Relaxed structures from a DFT study of these cases:
- tricarbonyl(2,3-dimethylbutadiene)ruthenium adsorbed on a full inhibitor layer of pyridine (bound by pyridine → pyridine*; 2.5 per nm²) on bare Ru(0001)
- the reaction [C5H5N]* + Ru(dmbd)(CO)3 → [C5H5N]Ru(dmbd)(CO)2* + CO (Ru(dmbd)(CO)3 = tricarbonyl(2,3-dimethylbutadiene)ruthenium) at a full inhibitor layer of pyridine (bound by pyridine → pyridine*; 2.5 per nm²) on bare Ru(0001)
- the reaction Ru(dmbd)(CO)3 → C9H9O3Ru* + H* (by C-H scission; Ru(dmbd)(CO)3 = tricarbonyl(2,3-dimethylbutadiene)ruthenium) at a full inhibitor layer of pyridine (bound by pyridine → pyridine*; 2.5 per nm²) on bare Ru(0001)
- the reaction Ru(dmbd)(CO)3 → Ru(dmbd)(CO)2* + CO* (Ru(dmbd)(CO)3 = tricarbonyl(2,3-dimethylbutadiene)ruthenium) at a full inhibitor layer of pyridine (bound by pyridine → pyridine*; 2.5 per nm²) on bare Ru(0001)
- the reaction Ru(dmbd)(CO)3 → Ru(dmbd)(CO)3* (between the inhibitors; Ru(dmbd)(CO)3 = tricarbonyl(2,3-dimethylbutadiene)ruthenium) at a full inhibitor layer of pyridine (bound by pyridine → pyridine*; 2.5 per nm²) on bare Ru(0001)
- tricarbonyl(2,3-dimethylbutadiene)ruthenium adsorbed on a full inhibitor layer of pyridine (bound by pyridine → pyridine*; 2.5 per nm²), less one molecule per cell, on bare Ru(0001)
- the reaction Ru(dmbd)(CO)3 → Ru(dmbd)(CO)2* + CO* (Ru(dmbd)(CO)3 = tricarbonyl(2,3-dimethylbutadiene)ruthenium) at a full inhibitor layer of pyridine (bound by pyridine → pyridine*; 2.5 per nm²), less one molecule per cell, on bare Ru(0001)

They can include metastable forms and reference structures, such as a clean host or a free molecule. Learned potentials proposed many of the starting structures, and made any amorphous part.

A slab (C29H30N4O3Ru101), relaxed in r2SCAN+rVV10 with the first 50 atoms held:
167
Lattice="13.485 0 0 -6.7425 11.6784 0 0 0 30" pbc="T T F"
Ru 0 1.557 6
Ru 2.697 1.557 6
Ru 5.394 1.557 6
Ru 8.091 1.557 6
Ru 10.788 1.557 6
Ru -1.349 3.893 6
Ru 1.348 3.893 6
Ru 4.045 3.893 6
Ru 6.742 3.893 6
Ru 9.439 3.893 6
Ru -2.697 6.229 6
Ru 0 6.229 6
Ru 2.697 6.229 6
Ru 5.394 6.229 6
Ru 8.091 6.229 6
Ru -4.046 8.564 6
Ru -1.349 8.564 6
Ru 1.348 8.564 6
Ru 4.045 8.564 6
Ru 6.742 8.564 6
Ru -5.394 10.9 6
Ru -2.697 10.9 6
Ru 0 10.9 6
Ru 2.697 10.9 6
Ru 5.394 10.9 6
Ru 1.348 0.779 8.126
Ru 4.045 0.779 8.126
Ru 6.742 0.779 8.126
Ru 9.439 0.779 8.126
Ru 12.136 0.779 8.126
Ru 0 3.114 8.126
Ru 2.697 3.114 8.126
Ru 5.394 3.114 8.126
Ru 8.091 3.114 8.126
Ru 10.788 3.114 8.126
Ru -1.349 5.45 8.126
Ru 1.348 5.45 8.126
Ru 4.045 5.45 8.126
Ru 6.742 5.45 8.126
Ru 9.439 5.45 8.126
Ru -2.697 7.786 8.126
Ru 0 7.786 8.126
Ru 2.697 7.786 8.126
Ru 5.394 7.786 8.126
Ru 8.091 7.786 8.126
Ru -4.046 10.121 8.126
Ru -1.349 10.121 8.126
Ru 1.348 10.121 8.126
Ru 4.045 10.121 8.126
Ru 6.742 10.121 8.126
Ru -0.002 1.545 10.24
Ru 2.705 1.55 10.232
Ru 5.389 1.555 10.242
Ru 8.097 1.567 10.238
Ru 10.796 1.562 10.24
Ru -1.357 3.883 10.237
Ru -2.716 6.231 10.239
Ru 0.01 6.22 10.225
Ru 2.692 6.213 10.24
Ru 5.391 6.231 10.237
Ru 1.349 8.573 10.248
Ru 4.053 8.56 10.234
Ru 6.736 8.561 10.246
Ru 2.686 10.89 10.24
Ru 1.344 3.895 10.253
Ru 4.037 3.89 10.26
Ru 6.753 3.88 10.253
Ru 9.443 3.883 10.253
Ru 8.078 6.228 10.262
Ru -4.047 8.569 10.259
Ru -1.362 8.561 10.252
Ru -5.385 10.887 10.259
Ru -2.695 10.906 10.263
Ru 0.002 10.882 10.252
Ru 5.402 10.889 10.265
Ru 6.788 0.715 12.333
Ru 1.368 0.773 12.27
Ru 9.462 0.803 12.267
Ru 12.177 0.765 12.277
Ru -0.002 3.045 12.332
Ru 2.698 3.125 12.274
Ru 5.375 3.17 12.341
Ru 4.015 5.442 12.275
Ru 9.391 5.436 12.274
Ru -1.392 5.462 12.308
Ru 6.719 5.461 12.278
Ru 2.642 7.723 12.313
Ru -2.704 7.758 12.34
Ru -0.005 7.788 12.263
Ru -1.301 10.079 12.284
Ru 4.066 10.164 12.346
Ru 6.758 10.172 12.288
Ru 4.067 0.812 12.383
Ru 8.063 3.107 12.376
Ru 10.797 3.09 12.374
Ru 1.325 5.399 12.371
Ru 5.369 7.775 12.359
Ru 8.082 7.76 12.39
Ru 1.393 10.071 12.364
Ru -4.053 10.161 12.407
N 0.57 5.003 14.348
C 6 0.542 14.411
N 4.741 1.159 14.412
C 4.788 2.549 14.44
C 7.292 2.693 14.441
C -1.978 3.475 14.447
C 0.529 3.611 14.416
C -0.682 5.625 14.396
C 3.604 7.397 14.39
C 9.077 7.367 14.425
N -3.05 7.712 14.429
N 4.816 8.075 14.398
C -2.752 9.042 14.444
C 2.201 9.477 14.428
C 4.7 9.466 14.425
C 7.243 1.235 14.468
C -0.668 2.844 14.475
C 5.976 3.326 14.494
C -1.918 4.926 14.456
C 2.323 8.019 14.464
C 8.026 8.317 14.522
C -5.096 9.72 14.478
C 3.475 10.18 14.501
C -3.722 10.085 14.555
H 3.853 3.022 14.731
H 1.465 3.151 14.722
H 3.671 6.342 14.662
H 8.878 6.342 14.736
H -0.674 6.668 14.705
H -1.711 9.267 14.68
H 5.604 9.98 14.737
H -0.759 11.184 14.739
H 8.107 0.698 14.849
H -0.606 1.825 14.843
H -2.763 5.484 14.83
H -5.823 10.459 14.796
H 5.899 4.342 14.871
H 1.508 7.42 14.856
H 7.06 8.021 14.917
H -3.405 11.053 14.916
H 3.499 11.192 14.895
H 10.726 3.01 15.046
H 8.085 3.167 15.021
H 1.371 9.905 14.993
H 1.044 1.082 15.579
H 2.853 1.105 15.743
C 1.896 1.058 16.25
O 3.261 4.817 16.648
H 6.427 11.469 17.026
H 4.283 1.224 17.066
C 2.751 3.925 17.157
H 7.454 10.066 17.318
C 1.733 0.259 17.433
C -6.234 11.095 17.637
O -0.963 3.184 17.781
C 0.142 2.891 17.874
Ru 1.982 2.393 17.999
C 3.865 1.232 18.067
C 2.777 0.356 18.399
H 6.922 11.063 18.674
H 4.586 1.424 18.854
H -3.604 10.301 19.581
C -4.006 11.311 19.711
C 2.116 2.982 19.81
H -5.013 11.218 20.116
H 3.36 0.139 20.447
O 2.22 3.31 20.904

A slab (C29H30N4O3Ru101), relaxed in r2SCAN+rVV10 with the first 50 atoms held:
167
Lattice="13.485 0 0 -6.7425 11.6784 0 0 0 30" pbc="T T F"
Ru 0 1.557 6
Ru 2.697 1.557 6
Ru 5.394 1.557 6
Ru 8.091 1.557 6
Ru 10.788 1.557 6
Ru -1.349 3.893 6
Ru 1.348 3.893 6
Ru 4.045 3.893 6
Ru 6.742 3.893 6
Ru 9.439 3.893 6
Ru -2.697 6.229 6
Ru 0 6.229 6
Ru 2.697 6.229 6
Ru 5.394 6.229 6
Ru 8.091 6.229 6
Ru -4.046 8.564 6
Ru -1.349 8.564 6
Ru 1.348 8.564 6
Ru 4.045 8.564 6
Ru 6.742 8.564 6
Ru -5.394 10.9 6
Ru -2.697 10.9 6
Ru 0 10.9 6
Ru 2.697 10.9 6
Ru 5.394 10.9 6
Ru 1.348 0.779 8.126
Ru 4.045 0.779 8.126
Ru 6.742 0.779 8.126
Ru 9.439 0.779 8.126
Ru 12.136 0.779 8.126
Ru 0 3.114 8.126
Ru 2.697 3.114 8.126
Ru 5.394 3.114 8.126
Ru 8.091 3.114 8.126
Ru 10.788 3.114 8.126
Ru -1.349 5.45 8.126
Ru 1.348 5.45 8.126
Ru 4.045 5.45 8.126
Ru 6.742 5.45 8.126
Ru 9.439 5.45 8.126
Ru -2.697 7.786 8.126
Ru 0 7.786 8.126
Ru 2.697 7.786 8.126
Ru 5.394 7.786 8.126
Ru 8.091 7.786 8.126
Ru -4.046 10.121 8.126
Ru -1.349 10.121 8.126
Ru 1.348 10.121 8.126
Ru 4.045 10.121 8.126
Ru 6.742 10.121 8.126
Ru -0.002 1.545 10.24
Ru 2.705 1.55 10.232
Ru 5.388 1.555 10.242
Ru 8.097 1.567 10.238
Ru 10.796 1.562 10.241
Ru -1.358 3.884 10.236
Ru -2.716 6.23 10.239
Ru 0.01 6.22 10.226
Ru 2.692 6.213 10.239
Ru 5.391 6.231 10.236
Ru 1.349 8.573 10.247
Ru 4.054 8.56 10.234
Ru 6.735 8.561 10.246
Ru 2.686 10.89 10.239
Ru 1.344 3.895 10.252
Ru 4.037 3.889 10.26
Ru 6.752 3.88 10.253
Ru 9.443 3.883 10.253
Ru 8.078 6.228 10.262
Ru -4.047 8.569 10.256
Ru -1.362 8.561 10.253
Ru -5.385 10.886 10.259
Ru -2.695 10.906 10.265
Ru 0.002 10.882 10.251
Ru 5.403 10.889 10.264
Ru 6.787 0.715 12.334
Ru 1.369 0.774 12.269
Ru 9.461 0.802 12.268
Ru 12.178 0.765 12.277
Ru -0.002 3.045 12.331
Ru 2.698 3.124 12.273
Ru 5.375 3.17 12.341
Ru 4.014 5.442 12.275
Ru 9.391 5.437 12.275
Ru -1.392 5.462 12.309
Ru 6.716 5.461 12.278
Ru 2.642 7.722 12.312
Ru -2.706 7.757 12.337
Ru -0.005 7.789 12.263
Ru -1.301 10.079 12.285
Ru 4.068 10.164 12.346
Ru 6.758 10.173 12.289
Ru 4.066 0.812 12.384
Ru 8.062 3.107 12.376
Ru 10.797 3.09 12.374
Ru 1.326 5.398 12.371
Ru 5.367 7.775 12.362
Ru 8.08 7.76 12.389
Ru 1.393 10.07 12.364
Ru -4.051 10.161 12.403
N 0.569 4.999 14.344
C 6.003 0.543 14.412
N 4.743 1.157 14.414
C 4.788 2.548 14.442
C 7.291 2.698 14.441
C -1.98 3.474 14.447
C 0.527 3.606 14.414
C -0.681 5.622 14.396
C 3.589 7.406 14.391
C 9.086 7.364 14.422
N -3.045 7.73 14.425
N 4.8 8.085 14.398
C -2.771 9.066 14.437
C 2.18 9.484 14.429
C 4.68 9.477 14.426
C 7.245 1.24 14.468
C -0.671 2.84 14.473
C 5.974 3.328 14.494
C -1.918 4.925 14.458
C 2.307 8.026 14.463
C 8.021 8.296 14.523
C -5.125 9.704 14.474
C 3.454 10.189 14.5
C -3.757 10.092 14.553
H 3.851 3.02 14.732
H 1.462 3.145 14.718
H 8.904 6.335 14.73
H 3.657 6.352 14.663
H -0.671 6.666 14.706
H -1.733 9.308 14.669
H 5.582 9.993 14.742
H -0.751 11.187 14.743
H 8.11 0.705 14.849
H -0.609 1.822 14.844
H -2.761 5.483 14.836
H -5.865 10.432 14.789
H 5.894 4.344 14.871
H 1.493 7.425 14.855
H 7.059 7.987 14.918
H -3.457 11.065 14.916
H 3.478 11.201 14.893
H 10.725 3.01 15.049
H 8.082 3.173 15.022
H 1.352 9.91 15
H 1.071 1.064 15.597
H 2.874 1.129 15.802
C 1.907 1.068 16.289
O 3.193 4.831 16.63
H 6.449 11.444 17.042
H 4.273 1.305 17.156
C 2.678 3.953 17.157
H 7.506 10.067 17.344
C 1.737 0.281 17.479
O -1.052 3.086 17.718
C -6.212 11.088 17.664
C 0.064 2.853 17.846
Ru 1.919 2.426 18.02
C 3.828 1.321 18.145
C 2.756 0.419 18.466
H 6.929 11.044 18.696
H 4.524 1.546 18.945
H -3.579 10.404 19.69
C 1.999 3.046 19.827
C -4.035 11.393 19.788
H -5.048 11.257 20.162
H 3.28 0.265 20.535
O 2.071 3.388 20.919

A slab (C29H30N4O3Ru101), relaxed in r2SCAN+rVV10 with the first 50 atoms held:
167
Lattice="13.485 0 0 -6.7425 11.6784 0 0 0 30" pbc="T T F"
Ru 0 1.557 6
Ru 2.697 1.557 6
Ru 5.394 1.557 6
Ru 8.091 1.557 6
Ru 10.788 1.557 6
Ru -1.349 3.893 6
Ru 1.348 3.893 6
Ru 4.045 3.893 6
Ru 6.742 3.893 6
Ru 9.439 3.893 6
Ru -2.697 6.229 6
Ru 0 6.229 6
Ru 2.697 6.229 6
Ru 5.394 6.229 6
Ru 8.091 6.229 6
Ru -4.046 8.564 6
Ru -1.349 8.564 6
Ru 1.348 8.564 6
Ru 4.045 8.564 6
Ru 6.742 8.564 6
Ru -5.394 10.9 6
Ru -2.697 10.9 6
Ru 0 10.9 6
Ru 2.697 10.9 6
Ru 5.394 10.9 6
Ru 1.348 0.779 8.126
Ru 4.045 0.779 8.126
Ru 6.742 0.779 8.126
Ru 9.439 0.779 8.126
Ru 12.136 0.779 8.126
Ru 0 3.114 8.126
Ru 2.697 3.114 8.126
Ru 5.394 3.114 8.126
Ru 8.091 3.114 8.126
Ru 10.788 3.114 8.126
Ru -1.349 5.45 8.126
Ru 1.348 5.45 8.126
Ru 4.045 5.45 8.126
Ru 6.742 5.45 8.126
Ru 9.439 5.45 8.126
Ru -2.697 7.786 8.126
Ru 0 7.786 8.126
Ru 2.697 7.786 8.126
Ru 5.394 7.786 8.126
Ru 8.091 7.786 8.126
Ru -4.046 10.121 8.126
Ru -1.349 10.121 8.126
Ru 1.348 10.121 8.126
Ru 4.045 10.121 8.126
Ru 6.742 10.121 8.126
Ru 5.396 1.545 10.238
Ru 2.694 1.56 10.229
Ru 10.788 1.559 10.21
Ru 4.052 3.877 10.231
Ru -2.697 6.24 10.242
Ru -0.001 6.209 10.211
Ru 2.668 6.226 10.248
Ru 5.409 6.223 10.219
Ru -1.35 8.572 10.238
Ru 1.377 8.558 10.243
Ru 4.04 8.558 10.242
Ru 6.762 8.565 10.229
Ru -5.389 10.894 10.229
Ru 5.391 10.89 10.231
Ru 0.002 1.575 10.254
Ru 8.095 1.56 10.257
Ru -1.333 3.895 10.258
Ru 1.338 3.896 10.268
Ru 6.733 3.891 10.273
Ru 9.425 3.898 10.262
Ru 8.07 6.221 10.272
Ru -4.028 8.56 10.267
Ru -2.694 10.889 10.253
Ru 0.004 10.9 10.26
Ru 2.692 10.913 10.258
Ru 6.761 10.131 12.24
Ru 12.17 0.734 12.289
Ru 1.35 0.754 12.255
Ru 4.009 0.761 12.307
Ru 9.471 0.805 12.336
Ru 2.69 3.108 12.316
Ru 5.368 3.088 12.345
Ru 8.079 3.142 12.29
Ru 10.755 3.126 12.311
Ru 4.045 5.44 12.26
Ru 9.395 5.453 12.326
Ru 0.034 7.799 12.315
Ru 8.095 7.799 12.26
Ru 5.467 7.873 12.32
Ru -1.38 10.108 12.298
Ru 1.378 10.108 12.309
Ru 4.054 10.114 12.261
Ru 6.794 0.768 12.395
Ru 6.708 5.416 12.387
Ru -1.331 5.492 12.354
Ru 1.287 5.456 12.398
Ru -2.662 7.822 12.394
Ru 2.765 7.785 12.373
Ru -4.094 10.115 12.375
Ru -0.023 3.083 12.496
C 1.426 3.882 13.766
C -2.614 6.348 13.843
C 0.334 8.597 14.106
C 5.342 0.016 14.32
N 5.681 5.888 14.332
C 11.048 0.361 14.401
N 4.206 0.79 14.378
C 12.339 0.966 14.414
C 9.844 1.152 14.441
C 4.358 2.163 14.424
N -0.95 2.344 14.41
C 10.08 2.593 14.449
C 11.391 3.113 14.449
C 4.304 5.62 14.364
O 9.874 5.829 14.426
C 3.307 6.66 14.434
C 6.037 7.217 14.372
C 5.111 8.305 14.436
C 6.649 0.546 14.529
C 6.794 1.957 14.456
C 5.627 2.8 14.491
C 3.68 8.034 14.46
O 1.01 9.541 14.505
N -4.56 10.167 14.504
H -1.575 10.627 14.528
H 1.948 0.551 14.554
H 3.463 2.693 14.736
H -1.94 4.142 14.722
Ru -0.82 7.057 14.655
H 7.071 7.389 14.654
H -4.357 8.122 14.714
H 4.237 11.001 14.72
H 13.171 0.382 14.779
H 7.717 2.399 14.797
H 9.32 3.282 14.802
H 4.023 4.676 14.813
H 2.332 6.365 14.798
H 5.484 9.243 14.839
H 5.74 3.779 14.935
H 3.017 8.751 14.93
H 0.669 11.576 14.926
H 9.036 0.76 15.045
O 1.609 3.905 14.961
C -4.903 11.312 15.128
C -4.689 9.027 15.213
H -0.376 4.572 16.007
H -2.363 8.973 16.071
C -0.884 5.512 16.192
C -1.991 7.965 16.215
C -5.379 11.358 16.428
H -1.924 5.429 16.499
H -2.754 7.245 16.492
C -5.186 8.987 16.504
H 1.721 5.403 16.747
C -0.071 6.569 16.692
C -0.663 7.863 16.72
H -0.364 9.984 16.807
H 1.107 0.642 16.854
H 2.011 7.144 16.944
H 8.21 8.03 17.002
H 1.128 9.062 17.004
C -5.536 10.174 17.134
C 1.327 6.325 17.17
C 0.063 9.072 17.224
H 7.567 10.176 18.148
H 1.304 6.212 18.26
H -0.057 9.117 18.312

A slab (C29H30N4O3Ru101), relaxed in r2SCAN+rVV10 with the first 50 atoms held:
167
Lattice="13.485 0 0 -6.7425 11.6784 0 0 0 30" pbc="T T F"
Ru 0 1.557 6
Ru 2.697 1.557 6
Ru 5.394 1.557 6
Ru 8.091 1.557 6
Ru 10.788 1.557 6
Ru -1.349 3.893 6
Ru 1.348 3.893 6
Ru 4.045 3.893 6
Ru 6.742 3.893 6
Ru 9.439 3.893 6
Ru -2.697 6.229 6
Ru 0 6.229 6
Ru 2.697 6.229 6
Ru 5.394 6.229 6
Ru 8.091 6.229 6
Ru -4.046 8.564 6
Ru -1.349 8.564 6
Ru 1.348 8.564 6
Ru 4.045 8.564 6
Ru 6.742 8.564 6
Ru -5.394 10.9 6
Ru -2.697 10.9 6
Ru 0 10.9 6
Ru 2.697 10.9 6
Ru 5.394 10.9 6
Ru 1.348 0.779 8.126
Ru 4.045 0.779 8.126
Ru 6.742 0.779 8.126
Ru 9.439 0.779 8.126
Ru 12.136 0.779 8.126
Ru 0 3.114 8.126
Ru 2.697 3.114 8.126
Ru 5.394 3.114 8.126
Ru 8.091 3.114 8.126
Ru 10.788 3.114 8.126
Ru -1.349 5.45 8.126
Ru 1.348 5.45 8.126
Ru 4.045 5.45 8.126
Ru 6.742 5.45 8.126
Ru 9.439 5.45 8.126
Ru -2.697 7.786 8.126
Ru 0 7.786 8.126
Ru 2.697 7.786 8.126
Ru 5.394 7.786 8.126
Ru 8.091 7.786 8.126
Ru -4.046 10.121 8.126
Ru -1.349 10.121 8.126
Ru 1.348 10.121 8.126
Ru 4.045 10.121 8.126
Ru 6.742 10.121 8.126
Ru 5.396 1.549 10.235
Ru 2.7 1.557 10.242
Ru 10.783 1.559 10.216
Ru -1.327 3.89 10.249
Ru 4.04 3.887 10.23
Ru -2.703 6.226 10.24
Ru 0.014 6.247 10.201
Ru 5.388 6.209 10.223
Ru 1.352 8.556 10.224
Ru 6.752 8.564 10.232
Ru -5.389 10.896 10.227
Ru -2.694 10.894 10.247
Ru 5.389 10.886 10.244
Ru -0.004 1.571 10.255
Ru 8.099 1.567 10.254
Ru 1.338 3.898 10.272
Ru 6.747 3.882 10.261
Ru 9.427 3.899 10.264
Ru 2.667 6.245 10.268
Ru 8.085 6.213 10.279
Ru 4.022 8.548 10.28
Ru -4.039 8.562 10.253
Ru -1.352 8.563 10.251
Ru -0.001 10.91 10.26
Ru 2.71 10.898 10.265
Ru 1.363 0.76 12.247
Ru 6.764 10.109 12.247
Ru 12.18 0.725 12.29
Ru 4.018 0.769 12.306
Ru 9.474 0.794 12.333
Ru 2.69 3.119 12.281
Ru 5.371 3.117 12.344
Ru 10.761 3.118 12.335
Ru 8.089 3.153 12.3
Ru -1.343 5.47 12.307
Ru 4.025 5.458 12.298
Ru 9.442 5.466 12.336
Ru -2.658 7.812 12.288
Ru 5.468 7.793 12.309
Ru 8.113 7.805 12.272
Ru -1.365 10.111 12.29
Ru 4.084 10.114 12.306
Ru 1.363 10.159 12.31
Ru 6.785 0.791 12.379
Ru 0.008 3.04 12.37
Ru 6.74 5.446 12.352
Ru -0.015 7.812 12.358
Ru -4.069 10.106 12.38
Ru 1.316 5.398 12.477
Ru 2.77 7.762 12.517
C 1.262 8.563 13.69
N 5.815 6.44 14.002
C -2.067 6.033 14.069
C 5.274 0.109 14.336
N -0.911 2.166 14.287
C 1.251 4.81 14.338
C 4.441 6.086 14.276
C 11.014 0.255 14.411
C 12.336 0.8 14.404
N 4.156 0.907 14.376
C 6.776 2.022 14.448
C 4.34 2.283 14.38
C 11.46 2.988 14.418
C 6.309 7.677 14.377
H 1.794 0.474 14.525
C 6.598 0.608 14.514
C 9.848 1.095 14.454
C 10.132 2.522 14.484
C 5.623 2.89 14.486
O -3.203 5.912 14.534
H 7.397 7.708 14.507
O 1.311 9.504 14.507
N -4.338 10.166 14.531
C 3.534 7.229 14.567
H -1.657 10.729 14.556
H 3.452 2.849 14.664
Ru -0.21 6.381 14.665
H 4.165 10.895 14.715
H 13.154 0.192 14.766
H 7.712 2.442 14.786
H -1.785 3.975 14.764
H -3.72 8.212 14.804
H 9.412 3.224 14.889
H 5.734 3.868 14.937
H 4.356 5.221 14.943
H 0.602 11.612 14.905
H 9.006 0.718 15.019
O 1.715 4.025 15.104
H 2.619 6.905 15.057
C 5.487 8.606 15.115
C -4.819 11.266 15.144
C 4.142 8.397 15.182
C -4.128 9.082 15.306
H 5.968 9.468 15.565
H -1.239 8.847 15.679
H 3.496 9.105 15.688
C -1.154 7.813 16.001
H -2.089 7.362 16.316
H -0.487 4.123 16.416
C -0.742 5.178 16.417
C -5.145 11.31 16.489
H -1.783 5.394 16.638
C 0.063 7.453 16.649
C -4.424 9.048 16.658
H 0.859 9.444 16.747
C 0.285 6.066 16.846
H 1.204 0.553 16.9
H 2.073 8.184 17.021
H 2.45 5.985 17.059
H -4.242 8.135 17.211
C 1.032 8.463 17.177
C -4.952 10.178 17.268
H 1.603 4.498 17.487
C 1.542 5.582 17.51
H 0.878 8.53 18.261
H -5.202 10.178 18.322
H 1.528 5.907 18.556

A slab (C29H30N4O3Ru101), relaxed in r2SCAN+rVV10 with the first 50 atoms held:
167
Lattice="13.485 0 0 -6.7425 11.6784 0 0 0 30" pbc="T T F"
Ru 0 1.557 6
Ru 2.697 1.557 6
Ru 5.394 1.557 6
Ru 8.091 1.557 6
Ru 10.788 1.557 6
Ru -1.349 3.893 6
Ru 1.348 3.893 6
Ru 4.045 3.893 6
Ru 6.742 3.893 6
Ru 9.439 3.893 6
Ru -2.697 6.229 6
Ru 0 6.229 6
Ru 2.697 6.229 6
Ru 5.394 6.229 6
Ru 8.091 6.229 6
Ru -4.046 8.564 6
Ru -1.349 8.564 6
Ru 1.348 8.564 6
Ru 4.045 8.564 6
Ru 6.742 8.564 6
Ru -5.394 10.9 6
Ru -2.697 10.9 6
Ru 0 10.9 6
Ru 2.697 10.9 6
Ru 5.394 10.9 6
Ru 1.348 0.779 8.126
Ru 4.045 0.779 8.126
Ru 6.742 0.779 8.126
Ru 9.439 0.779 8.126
Ru 12.136 0.779 8.126
Ru 0 3.114 8.126
Ru 2.697 3.114 8.126
Ru 5.394 3.114 8.126
Ru 8.091 3.114 8.126
Ru 10.788 3.114 8.126
Ru -1.349 5.45 8.126
Ru 1.348 5.45 8.126
Ru 4.045 5.45 8.126
Ru 6.742 5.45 8.126
Ru 9.439 5.45 8.126
Ru -2.697 7.786 8.126
Ru 0 7.786 8.126
Ru 2.697 7.786 8.126
Ru 5.394 7.786 8.126
Ru 8.091 7.786 8.126
Ru -4.046 10.121 8.126
Ru -1.349 10.121 8.126
Ru 1.348 10.121 8.126
Ru 4.045 10.121 8.126
Ru 6.742 10.121 8.126
Ru 5.395 1.547 10.24
Ru 2.693 1.557 10.23
Ru 8.097 1.562 10.249
Ru 10.793 1.561 10.208
Ru 4.053 3.885 10.239
Ru -2.698 6.235 10.247
Ru -0.006 6.221 10.221
Ru 2.674 6.237 10.249
Ru 5.396 6.222 10.22
Ru -1.344 8.576 10.231
Ru 1.385 8.576 10.239
Ru 6.757 8.557 10.236
Ru -5.39 10.892 10.23
Ru -2.698 10.888 10.248
Ru 0 10.89 10.247
Ru 2.689 10.902 10.228
Ru 5.399 10.895 10.225
Ru 0.003 1.575 10.253
Ru -1.336 3.896 10.258
Ru 1.339 3.893 10.265
Ru 6.73 3.889 10.278
Ru 9.425 3.898 10.264
Ru 8.077 6.221 10.266
Ru -4.033 8.56 10.265
Ru 4.03 8.554 10.26
Ru 6.753 10.12 12.243
Ru 4.014 0.749 12.305
Ru 12.168 0.729 12.291
Ru 1.352 0.754 12.255
Ru 9.472 0.784 12.327
Ru 2.695 3.102 12.316
Ru 5.38 3.068 12.35
Ru 8.09 3.135 12.287
Ru 10.76 3.124 12.308
Ru 4.048 5.436 12.294
Ru 9.416 5.454 12.328
Ru 0 7.763 12.329
Ru 8.1 7.789 12.264
Ru 5.433 7.868 12.298
Ru -1.371 10.091 12.308
Ru 4.066 10.144 12.256
Ru 1.36 10.151 12.342
Ru 6.814 0.755 12.397
Ru 1.297 5.437 12.37
Ru 6.688 5.424 12.379
Ru -1.328 5.498 12.363
Ru -2.649 7.819 12.384
Ru -4.099 10.115 12.37
Ru -0.016 3.09 12.5
Ru 2.764 7.762 12.507
C 1.304 8.605 13.661
C 1.448 3.879 13.766
C -2.556 6.448 13.945
C -1.41 11.568 14.295
C 11.112 0.347 14.395
N 4.229 0.708 14.376
C 12.381 0.994 14.414
C 9.881 1.102 14.427
C 4.426 2.073 14.441
N -0.945 2.375 14.411
C 10.076 2.55 14.434
C 11.373 3.111 14.435
C 4.485 5.494 14.375
N 5.89 5.696 14.428
O 9.919 5.852 14.424
C 6.291 6.991 14.407
C 6.663 0.36 14.518
H 1.976 0.596 14.54
C 6.855 1.769 14.468
C 5.716 2.66 14.494
C 3.532 6.573 14.485
C 3.986 7.923 14.512
C 5.422 8.128 14.452
N -4.581 10.206 14.495
H -1.622 10.5 14.484
H 7.348 7.133 14.614
H -1.994 4.143 14.714
Ru -0.901 7.232 14.654
H -4.416 8.167 14.707
H 4.338 10.983 14.714
H 13.232 0.433 14.767
H 7.781 2.177 14.832
H 3.55 2.63 14.759
H 9.293 3.216 14.784
H 4.156 4.571 14.833
H 5.837 9.059 14.827
H 5.871 3.631 14.945
H 2.56 6.329 14.89
O 1.073 8.643 14.881
H 0.661 11.345 14.9
H 9.091 0.685 15.041
O 1.632 3.924 14.959
H 3.381 8.67 15.012
C -4.9 11.361 15.115
C -4.751 9.072 15.201
H -0.344 4.7 15.873
C -0.913 5.598 16.086
C -2.146 8.059 16.233
H -2.524 9.073 16.168
H -1.965 5.444 16.305
H -2.909 7.301 16.37
C -5.388 11.418 16.41
C 8.214 9.042 16.484
C -0.204 6.66 16.702
H 1.121 0.708 16.834
H 1.611 5.536 16.777
H 1.863 7.293 16.841
C -0.857 7.925 16.797
H -0.54 10.041 16.87
H 8.088 8.087 16.978
C -5.592 10.238 17.112
C 1.213 6.476 17.153
H 0.908 9.105 17.255
C -0.172 9.135 17.354
H 7.497 10.25 18.119
H 1.231 6.439 18.248
H -0.42 9.209 18.419
